Relaxed crystal structures

Mg3Co2Ga7 (C2/c), relaxed in r2SCAN:
{"group": "C2/c", "cell": {"a": 8.99, "b": 9.373, "c": 9.265, "beta": 93.75}, "sites": [["Mg", "4e", 0, 0.1481, 0.25], ["Mg", "8f", 0.1928, 0.4455, 0.3043], ["Co", "8f", 0.242, 0.2741, 0.8554], ["Ga", "4e", 0, 0.7679, 0.25], ["Ga", "8f", 0.0655, 0.3709, 0.0178], ["Ga", "8f", 0.1236, 0.0679, 0.9729], ["Ga", "8f", 0.2222, 0.3334, 0.6018]]}

LaMgCo4 (F-43m), relaxed in r2SCAN:
{"group": "F-43m", "cell": {"a": 7.151}, "sites": [["La", "4a", 0, 0, 0], ["Mg", "4c", 0.25, 0.25, 0.25], ["Co", "16e", 0.6253, 0.6253, 0.6253]]}

ScCoGa (Pnma), relaxed in r2SCAN:
{"group": "Pnma", "cell": {"a": 6.256, "b": 4.04, "c": 7.32}, "sites": [["Sc", "4c", 0.0223, 0.25, 0.6838], ["Co", "4c", 0.2662, 0.25, 0.3766], ["Ga", "4c", 0.1593, 0.25, 0.0601]]}

Sc2Co3Ga (P63/mmc), relaxed in r2SCAN:
{"group": "P6_3/mmc", "cell": {"a": 4.941, "c": 8.243}, "sites": [["Sc", "4f", "1/3", "2/3", 0.0693], ["Ga", "2a", 0, 0, 0], ["Co", "6h", 0.8271, 0.6542, 0.25]]}

Lu2Co3Ga (P63/mmc), relaxed in r2SCAN:
{"group": "P6_3/mmc", "cell": {"a": 5.051, "c": 8.463}, "sites": [["Lu", "4f", "1/3", "2/3", 0.0694], ["Ga", "2a", 0, 0, 0], ["Co", "6h", 0.8269, 0.6538, 0.25]]}

LuCoGa (Pnma), relaxed in r2SCAN:
{"group": "Pnma", "cell": {"a": 6.968, "b": 4.326, "c": 6.793}, "sites": [["Lu", "4c", 0.0177, 0.25, 0.6971], ["Co", "4c", 0.3422, 0.25, 0.4299], ["Ga", "4c", 0.1978, 0.25, 0.1028]]}

CeCoGa (Pnma), relaxed in r2SCAN:
{"group": "Pnma", "cell": {"a": 7.47, "b": 4.476, "c": 6.423}, "sites": [["Ce", "4c", 0.0331, 0.25, 0.6715], ["Co", "4c", 0.3661, 0.25, 0.44], ["Ga", "4c", 0.188, 0.25, 0.1202]]}

CeCoGa (C2/m), relaxed in PBEsol:
{"group": "C2/m", "cell": {"a": 10.952, "b": 4.357, "c": 4.647, "beta": 108.2}, "sites": [["Ce", "4i", 0.1304, 0, 0.3425], ["Co", "4i", 0.1892, 0, 0.8313], ["Ga", "4i", 0.4168, 0, 0.1767]]}

Lu2Co2Ga (Immm), relaxed in PBEsol:
{"group": "Immm", "cell": {"a": 3.943, "b": 5.271, "c": 7.978}, "sites": [["Lu", "4j", 0.5, 0, 0.2948], ["Co", "4h", 0, 0.2193, 0.5], ["Ga", "2a", 0, 0, 0]]}

Sc2Co3Ga (R-3m), relaxed in r2SCAN:
{"group": "R-3m", "cell": {"a": 4.917, "c": 12.524}, "sites": [["Sc", "6c", 0, 0, 0.3822], ["Ga", "3a", 0, 0, 0], ["Co", "9d", 0.5, 0, 0.5]]}

Sc2Co3Ga (P63/mmc), relaxed in r2SCAN:
{"group": "P6_3/mmc", "cell": {"a": 4.929, "c": 16.596}, "sites": [["Sc", "4e", 0, 0, 0.09], ["Sc", "4f", "1/3", "2/3", 0.1613], ["Ga", "4f", "1/3", "2/3", 0.6257], ["Co", "6g", 0.5, 0, 0], ["Co", "6h", 0.8394, 0.6788, 0.25]]}

Sc2Co3Ga (P-3m1), relaxed in r2SCAN:
{"group": "P-3m1", "cell": {"a": 4.294, "c": 5.26}, "sites": [["Ga", "1a", 0, 0, 0], ["Co", "1b", 0, 0, 0.5], ["Co", "2d", "1/3", "2/3", 0.1673], ["Sc", "2d", "1/3", "2/3", 0.6842]]}
